Relaxed crystal structures

Ni4Be3Si3 (P3m1), relaxed in r2SCAN:
{"group": "P3m1", "cell": {"a": 3.716, "c": 9.085}, "sites": [["Be", "1a", 0, 0, 0], ["Be", "1a", 0, 0, 0.5385], ["Ni", "1b", "1/3", "2/3", 0.0913], ["Si", "1b", "1/3", "2/3", 0.3427], ["Ni", "1b", "1/3", "2/3", 0.5892], ["Si", "1b", "1/3", "2/3", 0.8328], ["Si", "1c", "2/3", "1/3", 0.1901], ["Ni", "1c", "2/3", "1/3", 0.4399], ["Be", "1c", "2/3", "1/3", 0.6905], ["Ni", "1c", "2/3", "1/3", 0.9399]]}

Ni6Be5Si4 (P31m), relaxed in r2SCAN:
{"group": "P31m", "cell": {"a": 6.393, "c": 4.551}, "sites": [["Ni", "1a", 0, 0, 0.156], ["Ni", "2b", "1/3", "2/3", 0.1423], ["Si", "1a", 0, 0, 0.6486], ["Be", "2b", "1/3", "2/3", 0.645], ["Ni", "3c", 0.3302, 0, 0.8482], ["Si", "3c", 0.3469, 0, 0.3548], ["Be", "3c", 0.663, 0, 0.9774]]}

Ni4Be3Si3 (Pm), relaxed in PBEsol:
{"group": "Pm", "cell": {"a": 6.424, "b": 3.697, "c": 4.552, "beta": 89.94}, "sites": [["Be", "1a", 0.003, 0, 0.988], ["Ni", "1a", 0.3323, 0, 0.1336], ["Be", "1a", 0.3304, 0, 0.6393], ["Ni", "1a", 0.6686, 0, 0.8395], ["Si", "1a", 0.6514, 0, 0.3438], ["Be", "1b", 0.4946, 0.5, 0.9646], ["Ni", "1b", 0.8314, 0.5, 0.148], ["Si", "1b", 0.8359, 0.5, 0.643], ["Ni", "1b", 0.1628, 0.5, 0.8412], ["Si", "1b", 0.1804, 0.5, 0.3472]]}

Ni6Be5Si4 (P-3m1), relaxed in PBEsol:
{"group": "P-3m1", "cell": {"a": 3.685, "c": 13.637}, "sites": [["Be", "1a", 0, 0, 0], ["Be", "2c", 0, 0, 0.3162], ["Ni", "2d", "1/3", "2/3", 0.0502], ["Be", "2d", "1/3", "2/3", 0.2157], ["Ni", "2d", "1/3", "2/3", 0.3826], ["Si", "2d", "1/3", "2/3", 0.5508], ["Ni", "2d", "1/3", "2/3", 0.7163], ["Si", "2d", "1/3", "2/3", 0.8793]]}

Ni3Be2Si3 (R3m), relaxed in PBEsol:
{"group": "R3m", "cell": {"a": 3.704, "c": 23.008}, "sites": [["Ni", "3a", 0, 0, 0], ["Si", "3a", 0, 0, 0.097], ["Ni", "3a", 0, 0, 0.1961], ["Be", "3a", 0, 0, 0.2955], ["Be", "3a", 0, 0, 0.503], ["Si", "3a", 0, 0, 0.6974], ["Ni", "3a", 0, 0, 0.8016], ["Si", "3a", 0, 0, 0.9036]]}

Ni4Be3Si3 (P-3m1), relaxed in PBEsol:
{"group": "P-3m1", "cell": {"a": 3.72, "c": 9.076}, "sites": [["Be", "1a", 0, 0, 0], ["Si", "1b", 0, 0, 0.5], ["Ni", "2d", "1/3", "2/3", 0.0755], ["Be", "2d", "1/3", "2/3", 0.32], ["Ni", "2d", "1/3", "2/3", 0.5737], ["Si", "2d", "1/3", "2/3", 0.8209]]}

Ni5Be4Si3 (R-3m), relaxed in PBEsol:
{"group": "R-3m", "cell": {"a": 3.715, "c": 31.466}, "sites": [["Ni", "3a", 0, 0, 0], ["Si", "6c", 0, 0, 0.0741], ["Ni", "6c", 0, 0, 0.1452], ["Be", "6c", 0, 0, 0.2183], ["Ni", "6c", 0, 0, 0.289], ["Be", "6c", 0, 0, 0.3603], ["Si", "3b", 0, 0, 0.5]]}

Ni5Be3Si4 (R-3m), relaxed in r2SCAN:
{"group": "R-3m", "cell": {"a": 3.753, "c": 31.758}, "sites": [["Ni", "3a", 0, 0, 0], ["Si", "6c", 0, 0, 0.0724], ["Ni", "6c", 0, 0, 0.1443], ["Si", "6c", 0, 0, 0.2165], ["Ni", "6c", 0, 0, 0.2874], ["Be", "6c", 0, 0, 0.3583], ["Be", "3b", 0, 0, 0.5]]}

Ni5Be3Si4 (R3m), relaxed in r2SCAN:
{"group": "R3m", "cell": {"a": 3.764, "c": 31.784}, "sites": [["Ni", "3a", 0, 0, 0], ["Si", "3a", 0, 0, 0.0729], ["Ni", "3a", 0, 0, 0.1444], ["Si", "3a", 0, 0, 0.2174], ["Ni", "3a", 0, 0, 0.2876], ["Be", "3a", 0, 0, 0.3603], ["Be", "3a", 0, 0, 0.5042], ["Si", "3a", 0, 0, 0.6379], ["Ni", "3a", 0, 0, 0.7129], ["Si", "3a", 0, 0, 0.7843], ["Ni", "3a", 0, 0, 0.8553], ["Be", "3a", 0, 0, 0.9255]]}
